Relaxed structures from a DFT study of an adlayer of atomic Si on Ni/Si-terminated NiSi(111)

They can include metastable forms and reference structures, such as a clean host or a free molecule. Learned potentials proposed many of the starting structures, and made any amorphous part.

A slab (Ni42Si54), relaxed in rev-vdW-DF2 with the first 51 atoms held:
96
Lattice="12.2077 0 0 -3.6401 9.4845 0 0 0 25" pbc="T T F"
Si 10.925 0.632 6
Si 5.643 3.794 6
Si 0.36 6.955 6
Ni 10.224 2.833 6.214
Ni 4.942 5.995 6.214
Ni -0.341 9.156 6.214
Si 5.426 0.475 6.349
Si 0.144 3.637 6.349
Si 7.069 6.798 6.349
Si 1.746 1.488 6.425
Si 8.671 4.65 6.425
Si 3.389 7.811 6.425
Ni 3.874 2.291 6.56
Ni -1.409 5.453 6.56
Ni 5.516 8.614 6.56
Si 8.455 1.331 6.774
Si 3.172 4.492 6.774
Si -2.11 7.654 6.774
Ni 6.365 2.25 7.511
Ni 1.083 5.412 7.511
Ni 8.008 8.573 7.511
Ni -0.119 1.743 7.78
Ni 6.806 4.905 7.78
Ni 1.523 8.066 7.78
Si 9.998 2.662 8.517
Si 4.716 5.824 8.517
Si -0.567 8.985 8.517
Ni 2.372 1.702 8.731
Ni 9.297 4.863 8.731
Ni 4.015 8.025 8.731
Si 6.102 0.357 8.942
Si 4.499 2.505 8.866
Si 0.82 3.518 8.942
Si -0.783 5.667 8.866
Si 7.745 6.68 8.942
Si 6.142 8.828 8.866
Ni 8.229 1.16 9.077
Ni 2.947 4.321 9.077
Ni -2.336 7.483 9.077
Si 0.603 0.2 9.291
Si 7.528 3.361 9.291
Si 2.246 6.522 9.291
Ni 10.721 1.119 10.028
Ni 5.438 4.28 10.028
Ni 0.156 7.441 10.028
Ni 4.236 0.612 10.296
Ni -1.046 3.773 10.296
Ni 5.879 6.934 10.296
Si 2.147 1.531 11.033
Si 9.072 4.692 11.033
Si 3.789 7.854 11.033
Ni 6.704 0.552 11.241
Ni 1.448 3.73 11.239
Ni 8.337 6.873 11.302
Si 8.845 1.337 11.427
Si 3.589 4.501 11.412
Si -0.112 5.554 11.431
Si -1.724 7.691 11.389
Si 5.169 2.366 11.506
Ni 7.289 3.163 11.546
Si 6.789 8.7 11.476
Ni 0.36 0.018 11.591
Ni 2.038 6.331 11.594
Si -0.288 2.232 11.799
Si 6.585 5.376 11.821
Si 1.293 8.527 11.853
Ni 9.808 3.135 12.501
Ni 4.524 6.299 12.526
Ni -0.785 9.482 12.518
Ni -1.97 5.798 12.825
Ni 4.897 8.935 12.841
Ni 3.304 2.589 12.861
Si 6.472 0.365 13.563
Si 1.224 3.55 13.593
Si 7.939 3.534 13.72
Ni 0.47 5.698 13.691
Si 8.159 6.696 13.715
Ni 7.308 8.868 13.741
Ni 5.783 2.518 13.849
Si -2.751 9.462 13.942
Ni -0.523 1.917 14.034
Si 4.225 4.403 14.015
Si 2.619 6.218 13.965
Si -1.131 7.651 13.98
Si 9.506 1.25 14.096
Ni 6.336 5.177 14.103
Ni 1.08 8.235 14.165
Si -1.184 4.101 14.282
Si 4.07 0.963 14.382
Si 5.689 7.357 14.364
Si 1.916 1.836 15.087
Si 3.518 8.174 15.093
Si 9.809 5.808 15.401
Si 7.581 1.888 15.485
Si 7.596 4.44 15.928
Si 0.017 6.628 15.869

A slab (Ni42Si57), relaxed in rev-vdW-DF2 with the first 51 atoms held:
99
Lattice="12.2077 0 0 -3.6401 9.4845 0 0 0 25" pbc="T T F"
Si 10.925 0.632 6
Si 5.643 3.794 6
Si 0.36 6.955 6
Ni 10.224 2.833 6.214
Ni 4.942 5.995 6.214
Ni -0.341 9.156 6.214
Si 5.426 0.475 6.349
Si 0.144 3.637 6.349
Si 7.069 6.798 6.349
Si 1.746 1.488 6.425
Si 8.671 4.65 6.425
Si 3.389 7.811 6.425
Ni 3.874 2.291 6.56
Ni -1.409 5.453 6.56
Ni 5.516 8.614 6.56
Si 8.455 1.331 6.774
Si 3.172 4.492 6.774
Si -2.11 7.654 6.774
Ni 6.365 2.25 7.511
Ni 1.083 5.412 7.511
Ni 8.008 8.573 7.511
Ni -0.119 1.743 7.78
Ni 6.806 4.905 7.78
Ni 1.523 8.066 7.78
Si 9.998 2.662 8.517
Si 4.716 5.824 8.517
Si -0.567 8.985 8.517
Ni 2.372 1.702 8.731
Ni 9.297 4.863 8.731
Ni 4.015 8.025 8.731
Si 6.102 0.357 8.942
Si 4.499 2.505 8.866
Si 0.82 3.518 8.942
Si -0.783 5.667 8.866
Si 7.745 6.68 8.942
Si 6.142 8.828 8.866
Ni 8.229 1.16 9.077
Ni 2.947 4.321 9.077
Ni -2.336 7.483 9.077
Si 0.603 0.2 9.291
Si 7.528 3.361 9.291
Si 2.246 6.522 9.291
Ni 10.721 1.119 10.028
Ni 5.438 4.28 10.028
Ni 0.156 7.441 10.028
Ni 4.236 0.612 10.296
Ni -1.046 3.773 10.296
Ni 5.879 6.934 10.296
Si 2.147 1.531 11.033
Si 9.072 4.692 11.033
Si 3.789 7.854 11.033
Ni 6.729 0.574 11.179
Ni 1.439 3.74 11.198
Ni 8.346 6.894 11.35
Si 8.852 1.342 11.416
Si 3.566 4.527 11.373
Si -0.096 5.56 11.443
Si -1.697 7.687 11.399
Si 6.823 8.713 11.421
Si 5.193 2.375 11.52
Ni 0.4 0.039 11.614
Ni 7.31 3.175 11.601
Ni 2.034 6.345 11.639
Si -0.303 2.226 11.752
Si 1.322 8.541 11.763
Si 6.586 5.411 11.884
Ni 9.788 3.122 12.522
Ni 4.448 6.295 12.633
Ni -0.753 9.457 12.559
Ni -1.983 5.756 12.744
Ni 3.294 2.545 12.821
Ni 4.944 8.885 12.792
Si 6.485 0.36 13.423
Si 1.12 3.568 13.466
Ni 7.392 8.868 13.664
Si 4.187 4.335 13.844
Ni 0.342 5.689 13.756
Ni 5.96 2.537 13.919
Si 8.062 3.757 13.884
Si 8.601 6.967 13.889
Si 9.61 1.155 13.971
Ni -0.405 1.853 13.97
Si -1.042 7.554 13.99
Ni 1.123 8.264 13.999
Si -2.663 9.445 13.991
Si 2.492 6.268 14.121
Ni 6.256 5.138 14.166
Si -1.292 4.077 14.333
Si 4.17 1.016 14.43
Si 5.801 7.394 14.371
Si 2.042 2.041 15.04
Si 3.553 8.254 15.013
Si 7.899 1.886 15.453
Si 8.087 5.602 15.695
Si 2.66 4.447 15.853
Si 5.104 4.082 16.079
Si 9.382 3.708 16.198
Si 5.649 1.764 16.308
Si 6.005 6.258 16.53

A slab (Ni42Si57), relaxed in rev-vdW-DF2 with the first 51 atoms held:
99
Lattice="12.2077 0 0 -3.6401 9.4845 0 0 0 25" pbc="T T F"
Si 10.925 0.632 6
Si 5.643 3.794 6
Si 0.36 6.955 6
Ni 10.224 2.833 6.214
Ni 4.942 5.995 6.214
Ni -0.341 9.156 6.214
Si 5.426 0.475 6.349
Si 0.144 3.637 6.349
Si 7.069 6.798 6.349
Si 1.746 1.488 6.425
Si 8.671 4.65 6.425
Si 3.389 7.811 6.425
Ni 3.874 2.291 6.56
Ni -1.409 5.453 6.56
Ni 5.516 8.614 6.56
Si 8.455 1.331 6.774
Si 3.172 4.492 6.774
Si -2.11 7.654 6.774
Ni 6.365 2.25 7.511
Ni 1.083 5.412 7.511
Ni 8.008 8.573 7.511
Ni -0.119 1.743 7.78
Ni 6.806 4.905 7.78
Ni 1.523 8.066 7.78
Si 9.998 2.662 8.517
Si 4.716 5.824 8.517
Si -0.567 8.985 8.517
Ni 2.372 1.702 8.731
Ni 9.297 4.863 8.731
Ni 4.015 8.025 8.731
Si 6.102 0.357 8.942
Si 4.499 2.505 8.866
Si 0.82 3.518 8.942
Si -0.783 5.667 8.866
Si 7.745 6.68 8.942
Si 6.142 8.828 8.866
Ni 8.229 1.16 9.077
Ni 2.947 4.321 9.077
Ni -2.336 7.483 9.077
Si 0.603 0.2 9.291
Si 7.528 3.361 9.291
Si 2.246 6.522 9.291
Ni 10.721 1.119 10.028
Ni 5.438 4.28 10.028
Ni 0.156 7.441 10.028
Ni 4.236 0.612 10.296
Ni -1.046 3.773 10.296
Ni 5.879 6.934 10.296
Si 2.147 1.531 11.033
Si 9.072 4.692 11.033
Si 3.789 7.854 11.033
Ni 6.746 0.58 11.147
Ni 1.437 3.739 11.199
Ni 8.355 6.883 11.278
Si 8.867 1.375 11.433
Si 3.56 4.539 11.355
Si -0.133 5.564 11.441
Si -1.715 7.7 11.413
Si 5.179 2.37 11.518
Si 6.8 8.713 11.476
Ni 0.372 0.039 11.617
Ni 7.289 3.19 11.59
Ni 2.035 6.36 11.602
Si -0.33 2.229 11.795
Si 6.585 5.407 11.839
Si 1.3 8.542 11.766
Ni 9.763 3.161 12.606
Ni 4.475 6.316 12.593
Ni -0.797 9.464 12.566
Ni 3.285 2.549 12.825
Ni -2.004 5.842 12.846
Ni 4.914 8.97 12.842
Si 6.41 0.42 13.347
Si 1.186 3.636 13.463
Ni 0.451 5.805 13.633
Si 8.151 6.715 13.666
Ni 7.348 8.879 13.746
Si 4.187 4.381 13.793
Ni 5.801 2.558 13.927
Si 7.923 3.502 13.896
Ni 1.174 8.326 14.024
Si -2.724 9.45 13.976
Si 9.602 1.254 14.082
Ni -0.401 1.933 14.079
Ni 6.286 5.222 14.115
Si 2.566 6.404 14.059
Si -0.981 7.671 14.151
Si -1.127 4.145 14.281
Si 4.05 1.019 14.502
Si 5.681 7.456 14.455
Si 3.551 8.465 15.05
Si 1.92 2.061 15.091
Si 7.497 1.447 15.399
Si -2.09 6.003 15.383
Si 2.562 4.571 15.717
Si 7.972 5.049 15.768
Si 4.981 4.154 16.061
Si 5.366 1.864 16.422
Si 6.066 6.191 16.561

A slab (Ni42Si57), relaxed in rev-vdW-DF2 with the first 51 atoms held:
99
Lattice="12.2077 0 0 -3.6401 9.4845 0 0 0 25" pbc="T T F"
Si 10.925 0.632 6
Si 5.643 3.794 6
Si 0.36 6.955 6
Ni 10.224 2.833 6.214
Ni 4.942 5.995 6.214
Ni -0.341 9.156 6.214
Si 5.426 0.475 6.349
Si 0.144 3.637 6.349
Si 7.069 6.798 6.349
Si 1.746 1.488 6.425
Si 8.671 4.65 6.425
Si 3.389 7.811 6.425
Ni 3.874 2.291 6.56
Ni -1.409 5.453 6.56
Ni 5.516 8.614 6.56
Si 8.455 1.331 6.774
Si 3.172 4.492 6.774
Si -2.11 7.654 6.774
Ni 6.365 2.25 7.511
Ni 1.083 5.412 7.511
Ni 8.008 8.573 7.511
Ni -0.119 1.743 7.78
Ni 6.806 4.905 7.78
Ni 1.523 8.066 7.78
Si 9.998 2.662 8.517
Si 4.716 5.824 8.517
Si -0.567 8.985 8.517
Ni 2.372 1.702 8.731
Ni 9.297 4.863 8.731
Ni 4.015 8.025 8.731
Si 6.102 0.357 8.942
Si 4.499 2.505 8.866
Si 0.82 3.518 8.942
Si -0.783 5.667 8.866
Si 7.745 6.68 8.942
Si 6.142 8.828 8.866
Ni 8.229 1.16 9.077
Ni 2.947 4.321 9.077
Ni -2.336 7.483 9.077
Si 0.603 0.2 9.291
Si 7.528 3.361 9.291
Si 2.246 6.522 9.291
Ni 10.721 1.119 10.028
Ni 5.438 4.28 10.028
Ni 0.156 7.441 10.028
Ni 4.236 0.612 10.296
Ni -1.046 3.773 10.296
Ni 5.879 6.934 10.296
Si 2.147 1.531 11.033
Si 9.072 4.692 11.033
Si 3.789 7.854 11.033
Ni 6.733 0.57 11.19
Ni 1.442 3.736 11.222
Ni 8.337 6.876 11.276
Si 3.573 4.528 11.379
Si -0.127 5.554 11.446
Si -1.723 7.675 11.414
Si 8.871 1.333 11.455
Si 5.154 2.371 11.527
Ni 7.282 3.149 11.524
Si 6.796 8.699 11.514
Ni 0.366 0.017 11.601
Ni 2.027 6.356 11.577
Si -0.3 2.243 11.802
Si 6.537 5.366 11.834
Si 1.336 8.547 11.773
Ni -0.776 9.455 12.534
Ni 9.792 3.153 12.564
Ni 4.477 6.309 12.591
Ni -2.018 5.803 12.839
Ni 3.28 2.609 12.86
Ni 4.924 8.941 12.905
Si 6.441 0.376 13.463
Si 1.242 3.65 13.556
Si 8.076 6.652 13.591
Si 7.881 3.595 13.667
Ni 0.43 5.775 13.661
Ni 7.379 8.867 13.848
Si 0.976 0.173 13.888
Ni 5.795 2.532 13.912
Si 2.535 6.393 13.949
Ni -0.511 1.985 14.047
Si 4.055 4.448 13.967
Ni 1.099 8.295 14.011
Si 9.536 1.263 14.124
Si -1.05 7.608 14.089
Ni 6.306 5.191 14.153
Si -1.117 4.164 14.311
Si 4.018 0.993 14.433
Si 5.676 7.406 14.503
Si 3.477 8.312 15.125
Si 1.879 2.017 15.167
Si 9.716 5.842 15.296
Si 7.645 2.047 15.547
Si 8.877 8.092 15.652
Si 7.817 4.503 15.962
Si 4.962 4.097 16.062
Si 5.376 1.75 16.329
Si 6.12 6.073 16.587

A slab (Ni42Si57), relaxed in rev-vdW-DF2 with the first 51 atoms held:
99
Lattice="12.2077 0 0 -3.6401 9.4845 0 0 0 25" pbc="T T F"
Si 10.925 0.632 6
Si 5.643 3.794 6
Si 0.36 6.955 6
Ni 10.224 2.833 6.214
Ni 4.942 5.995 6.214
Ni -0.341 9.156 6.214
Si 5.426 0.475 6.349
Si 0.144 3.637 6.349
Si 7.069 6.798 6.349
Si 1.746 1.488 6.425
Si 8.671 4.65 6.425
Si 3.389 7.811 6.425
Ni 3.874 2.291 6.56
Ni -1.409 5.453 6.56
Ni 5.516 8.614 6.56
Si 8.455 1.331 6.774
Si 3.172 4.492 6.774
Si -2.11 7.654 6.774
Ni 6.365 2.25 7.511
Ni 1.083 5.412 7.511
Ni 8.008 8.573 7.511
Ni -0.119 1.743 7.78
Ni 6.806 4.905 7.78
Ni 1.523 8.066 7.78
Si 9.998 2.662 8.517
Si 4.716 5.824 8.517
Si -0.567 8.985 8.517
Ni 2.372 1.702 8.731
Ni 9.297 4.863 8.731
Ni 4.015 8.025 8.731
Si 6.102 0.357 8.942
Si 4.499 2.505 8.866
Si 0.82 3.518 8.942
Si -0.783 5.667 8.866
Si 7.745 6.68 8.942
Si 6.142 8.828 8.866
Ni 8.229 1.16 9.077
Ni 2.947 4.321 9.077
Ni -2.336 7.483 9.077
Si 0.603 0.2 9.291
Si 7.528 3.361 9.291
Si 2.246 6.522 9.291
Ni 10.721 1.119 10.028
Ni 5.438 4.28 10.028
Ni 0.156 7.441 10.028
Ni 4.236 0.612 10.296
Ni -1.046 3.773 10.296
Ni 5.879 6.934 10.296
Si 2.147 1.531 11.033
Si 9.072 4.692 11.033
Si 3.789 7.854 11.033
Ni 6.744 0.573 11.155
Ni 1.451 3.736 11.177
Ni 8.372 6.891 11.208
Si 8.866 1.374 11.424
Si 3.574 4.537 11.379
Si -0.155 5.568 11.447
Si -1.706 7.712 11.432
Si 5.168 2.369 11.509
Si 6.81 8.716 11.461
Ni 0.374 0.048 11.591
Ni 7.285 3.184 11.582
Ni 2.023 6.342 11.613
Si -0.315 2.24 11.823
Si 6.596 5.416 11.819
Si 1.274 8.532 11.804
Ni 2.838 0.003 12.585
Ni 9.81 3.156 12.566
Ni 4.469 6.318 12.611
Ni 3.295 2.575 12.846
Ni 4.939 8.966 12.842
Ni -2.04 5.827 12.872
Si 6.421 0.352 13.363
Si 1.152 3.649 13.424
Si 8.127 6.841 13.506
Ni 0.393 5.783 13.692
Ni 7.353 8.967 13.736
Si 7.93 3.42 13.829
Si 4.254 4.367 13.845
Ni 5.834 2.513 13.895
Si 0.914 0.089 13.992
Si 9.594 1.297 14.069
Ni -0.439 2.042 14.131
Ni 6.362 5.19 14.075
Si 2.54 6.318 14.084
Si -1.139 7.687 14.114
Ni 1.163 8.3 14.105
Si 4.056 1.011 14.53
Si -1.222 4.263 14.466
Si 5.773 7.447 14.467
Si 2.006 2.218 15.089
Si 3.584 8.382 15.06
Si 8.716 5.195 15.197
Si 7.521 1.381 15.402
Si 2.816 4.64 15.881
Si 0.293 6.84 15.856
Si 5.261 4.275 16.09
Si 5.426 1.942 16.397
Si 6.713 6.179 16.359

A slab (Ni42Si60), relaxed in rev-vdW-DF2 with the first 51 atoms held:
102
Lattice="12.2077 0 0 -3.6401 9.4845 0 0 0 25" pbc="T T F"
Si 10.925 0.632 6
Si 5.643 3.794 6
Si 0.36 6.955 6
Ni 10.224 2.833 6.214
Ni 4.942 5.995 6.214
Ni -0.341 9.156 6.214
Si 5.426 0.475 6.349
Si 0.144 3.637 6.349
Si 7.069 6.798 6.349
Si 1.746 1.488 6.425
Si 8.671 4.65 6.425
Si 3.389 7.811 6.425
Ni 3.874 2.291 6.56
Ni -1.409 5.453 6.56
Ni 5.516 8.614 6.56
Si 8.455 1.331 6.774
Si 3.172 4.492 6.774
Si -2.11 7.654 6.774
Ni 6.365 2.25 7.511
Ni 1.083 5.412 7.511
Ni 8.008 8.573 7.511
Ni -0.119 1.743 7.78
Ni 6.806 4.905 7.78
Ni 1.523 8.066 7.78
Si 9.998 2.662 8.517
Si 4.716 5.824 8.517
Si -0.567 8.985 8.517
Ni 2.372 1.702 8.731
Ni 9.297 4.863 8.731
Ni 4.015 8.025 8.731
Si 6.102 0.357 8.942
Si 4.499 2.505 8.866
Si 0.82 3.518 8.942
Si -0.783 5.667 8.866
Si 7.745 6.68 8.942
Si 6.142 8.828 8.866
Ni 8.229 1.16 9.077
Ni 2.947 4.321 9.077
Ni -2.336 7.483 9.077
Si 0.603 0.2 9.291
Si 7.528 3.361 9.291
Si 2.246 6.522 9.291
Ni 10.721 1.119 10.028
Ni 5.438 4.28 10.028
Ni 0.156 7.441 10.028
Ni 4.236 0.612 10.296
Ni -1.046 3.773 10.296
Ni 5.879 6.934 10.296
Si 2.147 1.531 11.033
Si 9.072 4.692 11.033
Si 3.789 7.854 11.033
Ni 6.731 0.568 11.166
Ni 1.437 3.727 11.167
Si 3.56 4.522 11.347
Ni 8.349 6.889 11.316
Si 8.847 1.355 11.41
Si -0.111 5.574 11.448
Si -1.7 7.707 11.381
Si 6.806 8.713 11.438
Si 5.19 2.369 11.528
Ni 0.38 0.031 11.588
Ni 7.294 3.192 11.599
Ni 2.022 6.345 11.631
Si -0.342 2.224 11.834
Si 1.302 8.547 11.794
Si 6.615 5.419 11.899
Ni 9.745 3.139 12.527
Ni 4.506 6.293 12.551
Ni -0.787 9.459 12.597
Ni 3.285 2.575 12.826
Ni -1.984 5.817 12.778
Ni 4.928 8.926 12.813
Si 6.467 0.392 13.403
Si 1.151 3.599 13.399
Ni 7.343 8.905 13.687
Si 4.202 4.387 13.797
Ni 0.413 5.765 13.796
Si 8.437 6.903 13.824
Si 0.904 0 13.947
Ni 5.932 2.566 13.944
Si 7.993 3.715 13.887
Si 9.576 1.216 14.003
Si 2.603 6.41 13.974
Si -1.193 7.585 14.084
Ni 1.145 8.334 14.067
Ni -0.413 1.965 14.198
Ni 6.252 5.19 14.223
Si -1.318 4.178 14.25
Si 4.135 1.058 14.446
Si 5.696 7.442 14.392
Si 1.983 2.027 15.02
Si 3.473 8.377 15.13
Si 7.766 1.81 15.496
Si 2.68 4.309 15.773
Si 8.04 5.696 15.789
Si 0.122 7.459 16.011
Si 0.449 5.134 16.064
Si 5.084 4.148 16.152
Si -0.847 3.06 16.324
Si 9.059 3.67 16.287
Si 5.517 1.809 16.354
Si 5.936 6.344 16.562

A slab (Ni42Si60), relaxed in rev-vdW-DF2 with the first 51 atoms held:
102
Lattice="12.2077 0 0 -3.6401 9.4845 0 0 0 25" pbc="T T F"
Si 10.925 0.632 6
Si 5.643 3.794 6
Si 0.36 6.955 6
Ni 10.224 2.833 6.214
Ni 4.942 5.995 6.214
Ni -0.341 9.156 6.214
Si 5.426 0.475 6.349
Si 0.144 3.637 6.349
Si 7.069 6.798 6.349
Si 1.746 1.488 6.425
Si 8.671 4.65 6.425
Si 3.389 7.811 6.425
Ni 3.874 2.291 6.56
Ni -1.409 5.453 6.56
Ni 5.516 8.614 6.56
Si 8.455 1.331 6.774
Si 3.172 4.492 6.774
Si -2.11 7.654 6.774
Ni 6.365 2.25 7.511
Ni 1.083 5.412 7.511
Ni 8.008 8.573 7.511
Ni -0.119 1.743 7.78
Ni 6.806 4.905 7.78
Ni 1.523 8.066 7.78
Si 9.998 2.662 8.517
Si 4.716 5.824 8.517
Si -0.567 8.985 8.517
Ni 2.372 1.702 8.731
Ni 9.297 4.863 8.731
Ni 4.015 8.025 8.731
Si 6.102 0.357 8.942
Si 4.499 2.505 8.866
Si 0.82 3.518 8.942
Si -0.783 5.667 8.866
Si 7.745 6.68 8.942
Si 6.142 8.828 8.866
Ni 8.229 1.16 9.077
Ni 2.947 4.321 9.077
Ni -2.336 7.483 9.077
Si 0.603 0.2 9.291
Si 7.528 3.361 9.291
Si 2.246 6.522 9.291
Ni 10.721 1.119 10.028
Ni 5.438 4.28 10.028
Ni 0.156 7.441 10.028
Ni 4.236 0.612 10.296
Ni -1.046 3.773 10.296
Ni 5.879 6.934 10.296
Si 2.147 1.531 11.033
Si 9.072 4.692 11.033
Si 3.789 7.854 11.033
Ni 6.702 0.566 11.272
Ni 1.42 3.728 11.272
Ni 8.345 6.889 11.272
Si 8.85 1.374 11.373
Si 5.186 2.398 11.442
Si 3.567 4.536 11.373
Si -0.096 5.56 11.442
Si -1.715 7.697 11.373
Si 6.829 8.721 11.442
Ni 0.378 0.041 11.628
Ni 7.303 3.202 11.628
Ni 2.021 6.364 11.628
Si -0.328 2.243 11.8
Si 6.597 5.404 11.8
Si 1.315 8.566 11.8
Ni 9.727 3.133 12.585
Ni 4.444 6.294 12.585
Ni -0.839 9.455 12.585
Ni 3.298 2.631 12.724
Ni -1.985 5.792 12.724
Ni 4.94 8.954 12.724
Si 6.587 0.386 13.704
Ni 5.741 2.545 13.749
Si 1.304 3.547 13.704
Ni 0.458 5.707 13.749
Si 8.229 6.709 13.704
Ni 7.383 8.868 13.749
Si 0.943 0.101 14.026
Si 9.309 1.248 14.015
Ni -0.642 1.905 14.001
Si 7.869 3.263 14.026
Si 4.026 4.409 14.015
Ni 6.284 5.067 14.001
Si 2.586 6.424 14.027
Si -1.256 7.571 14.015
Ni 1.001 8.228 14.001
Si 4.069 1.015 14.238
Si -1.214 4.176 14.238
Si 5.711 7.338 14.238
Si 1.291 2 15.556
Si 8.216 5.162 15.556
Si 2.933 8.323 15.556
Si 10.369 0.249 15.884
Si 5.087 3.41 15.884
Si -0.196 6.572 15.884
Si -0.909 2.405 16.392
Si 6.016 5.566 16.392
Si 0.733 8.728 16.392
Si 3.504 1.566 16.553
Si -1.779 4.728 16.554
Si 5.146 7.889 16.554

A slab (Ni42Si60), relaxed in rev-vdW-DF2 with the first 51 atoms held:
102
Lattice="12.2077 0 0 -3.6401 9.4845 0 0 0 25" pbc="T T F"
Si 10.925 0.632 6
Si 5.643 3.794 6
Si 0.36 6.955 6
Ni 10.224 2.833 6.214
Ni 4.942 5.995 6.214
Ni -0.341 9.156 6.214
Si 5.426 0.475 6.349
Si 0.144 3.637 6.349
Si 7.069 6.798 6.349
Si 1.746 1.488 6.425
Si 8.671 4.65 6.425
Si 3.389 7.811 6.425
Ni 3.874 2.291 6.56
Ni -1.409 5.453 6.56
Ni 5.516 8.614 6.56
Si 8.455 1.331 6.774
Si 3.172 4.492 6.774
Si -2.11 7.654 6.774
Ni 6.365 2.25 7.511
Ni 1.083 5.412 7.511
Ni 8.008 8.573 7.511
Ni -0.119 1.743 7.78
Ni 6.806 4.905 7.78
Ni 1.523 8.066 7.78
Si 9.998 2.662 8.517
Si 4.716 5.824 8.517
Si -0.567 8.985 8.517
Ni 2.372 1.702 8.731
Ni 9.297 4.863 8.731
Ni 4.015 8.025 8.731
Si 6.102 0.357 8.942
Si 4.499 2.505 8.866
Si 0.82 3.518 8.942
Si -0.783 5.667 8.866
Si 7.745 6.68 8.942
Si 6.142 8.828 8.866
Ni 8.229 1.16 9.077
Ni 2.947 4.321 9.077
Ni -2.336 7.483 9.077
Si 0.603 0.2 9.291
Si 7.528 3.361 9.291
Si 2.246 6.522 9.291
Ni 10.721 1.119 10.028
Ni 5.438 4.28 10.028
Ni 0.156 7.441 10.028
Ni 4.236 0.612 10.296
Ni -1.046 3.773 10.296
Ni 5.879 6.934 10.296
Si 2.147 1.531 11.033
Si 9.072 4.692 11.033
Si 3.789 7.854 11.033
Ni 8.356 6.902 11.233
Ni 6.686 0.568 11.272
Ni 1.431 3.737 11.27
Si 8.834 1.338 11.353
Si 3.583 4.504 11.435
Si -0.103 5.546 11.439
Si -1.708 7.683 11.386
Si 5.173 2.378 11.501
Si 6.846 8.705 11.5
Ni 0.393 0.019 11.605
Ni 7.305 3.185 11.621
Ni 2.02 6.308 11.587
Si -0.319 2.238 11.764
Si 6.588 5.403 11.827
Si 1.312 8.542 11.804
Ni 9.732 3.111 12.527
Ni 4.482 6.308 12.585
Ni -0.789 9.435 12.55
Ni -1.989 5.783 12.707
Ni 4.958 8.924 12.771
Ni 3.316 2.594 12.856
Si 6.58 0.194 13.645
Si 8.196 6.666 13.56
Si 1.298 3.416 13.65
Ni 0.372 5.656 13.779
Si 1.093 0.51 13.896
Si 9.434 1.212 13.908
Ni 5.76 2.473 13.855
Si 2.533 6.596 13.87
Ni 7.458 8.913 13.911
Ni -0.624 2.028 13.98
Si 7.862 3.426 14.001
Si 4.317 4.303 14.041
Si -1.131 7.474 14.034
Ni 1.009 8.279 14.05
Ni 6.393 5.255 14.095
Si -1.401 4.229 14.299
Si 5.516 7.45 14.441
Si 3.828 0.975 14.479
Si -3.05 8.063 15.486
Si 6.395 1.434 15.792
Si 1.014 4.679 15.787
Si 3.289 5.424 15.839
Si 2.383 8.604 15.848
Si 0.593 2.334 15.932
Si 7.711 6.02 15.945
Si 10.922 0.689 15.95
Si 9.167 4.126 15.974
Si 2.14 0.55 16.231
Si 8.738 1.818 16.166
Si 4.383 7.417 16.604

A slab (Ni42Si64), relaxed in rev-vdW-DF2 with the first 51 atoms held:
106
Lattice="12.2077 0 0 -3.6401 9.4845 0 0 0 25" pbc="T T F"
Si 10.925 0.632 6
Si 5.643 3.794 6
Si 0.36 6.955 6
Ni 10.224 2.833 6.214
Ni 4.942 5.995 6.214
Ni -0.341 9.156 6.214
Si 5.426 0.475 6.349
Si 0.144 3.637 6.349
Si 7.069 6.798 6.349
Si 1.746 1.488 6.425
Si 8.671 4.65 6.425
Si 3.389 7.811 6.425
Ni 3.874 2.291 6.56
Ni -1.409 5.453 6.56
Ni 5.516 8.614 6.56
Si 8.455 1.331 6.774
Si 3.172 4.492 6.774
Si -2.11 7.654 6.774
Ni 6.365 2.25 7.511
Ni 1.083 5.412 7.511
Ni 8.008 8.573 7.511
Ni -0.119 1.743 7.78
Ni 6.806 4.905 7.78
Ni 1.523 8.066 7.78
Si 9.998 2.662 8.517
Si 4.716 5.824 8.517
Si -0.567 8.985 8.517
Ni 2.372 1.702 8.731
Ni 9.297 4.863 8.731
Ni 4.015 8.025 8.731
Si 6.102 0.357 8.942
Si 4.499 2.505 8.866
Si 0.82 3.518 8.942
Si -0.783 5.667 8.866
Si 7.745 6.68 8.942
Si 6.142 8.828 8.866
Ni 8.229 1.16 9.077
Ni 2.947 4.321 9.077
Ni -2.336 7.483 9.077
Si 0.603 0.2 9.291
Si 7.528 3.361 9.291
Si 2.246 6.522 9.291
Ni 10.721 1.119 10.028
Ni 5.438 4.28 10.028
Ni 0.156 7.441 10.028
Ni 4.236 0.612 10.296
Ni -1.046 3.773 10.296
Ni 5.879 6.934 10.296
Si 2.147 1.531 11.033
Si 9.072 4.692 11.033
Si 3.789 7.854 11.033
Ni 6.699 0.572 11.258
Ni 1.395 3.735 11.28
Si 3.551 4.513 11.346
Ni 8.332 6.899 11.272
Si 8.838 1.352 11.356
Si -1.734 7.657 11.355
Si 5.197 2.39 11.487
Si -0.122 5.546 11.491
Si 6.808 8.706 11.486
Ni 2.009 6.327 11.647
Ni -3.278 9.482 11.623
Ni 7.305 3.183 11.671
Si -0.311 2.223 11.802
Si 6.62 5.391 11.768
Si 1.336 8.546 11.752
Ni 9.776 3.104 12.531
Ni 4.517 6.288 12.529
Ni -0.777 9.428 12.504
Ni 3.307 2.606 12.771
Ni -2.001 5.775 12.809
Ni 4.942 8.936 12.791
Si 6.543 0.267 13.621
Si 1.293 3.393 13.681
Si 8.19 6.577 13.675
Si 4.244 4.323 13.839
Si 1.061 0.196 13.914
Si 9.489 1.179 13.924
Ni 0.458 5.629 13.931
Si 2.734 6.495 13.948
Si -1.042 7.506 13.887
Ni 7.407 8.816 13.934
Ni 5.848 2.485 14.039
Ni 6.402 5.076 14.012
Ni 1.139 8.182 13.986
Ni -0.522 1.897 14.077
Si 8.072 3.412 14.086
Si 3.951 0.995 14.254
Si -1.401 4.158 14.331
Si 5.512 7.346 14.356
Si 2.501 8.415 15.824
Si 1.096 4.64 15.944
Si 8.167 7.839 15.923
Si 6.435 1.291 16.023
Si 0.794 2.25 15.96
Si 5.452 3.963 16.022
Si 3.394 5.217 15.966
Si 7.446 5.489 16.04
Si 10.998 0.703 16.104
Si 0.397 7.06 16.06
Si -1.684 8.339 16.08
Si 8.782 1.737 16.156
Si 9.323 4.032 16.206
Si 2.856 1.087 16.359
Si 4.448 7.279 16.548
Si 4.822 2.131 17.594
